Relaxed structures: Ag6TeO6

In Ag6TeO6, every Ag atom was replaced by Li, Au or Tl. Each began in the structure of Ag6TeO6, and the atoms and the lattice relaxed within its symmetry.

Li6TeO6 (R-3), unstable to distortion according to a learned potential, relaxed in r2SCAN:
{"group": "R-3", "cell": {"a": 8.837, "c": 5.063}, "sites": [["Li", "18f", 0.0475, 0.5746, 0.2578], ["O", "18f", 0.0226, 0.8316, 0.2161], ["Te", "3a", 0, 0, 0]]}

Li6TeO6 (R-3), unstable to distortion according to a learned potential, relaxed in PBEsol:
{"group": "R-3", "cell": {"a": 8.831, "c": 5.088}, "sites": [["Li", "18f", 0.0482, 0.5761, 0.2602], ["O", "18f", 0.0235, 0.831, 0.2163], ["Te", "3a", 0, 0, 0]]}

Au6TeO6 (R-3), relaxed in PBEsol:
{"group": "R-3", "cell": {"a": 10.437, "c": 6.3}, "sites": [["Au", "18f", 0.0376, 0.5773, 0.2979], ["O", "18f", 0.0607, 0.1753, 0.1968], ["Te", "3a", 0, 0, 0]]}
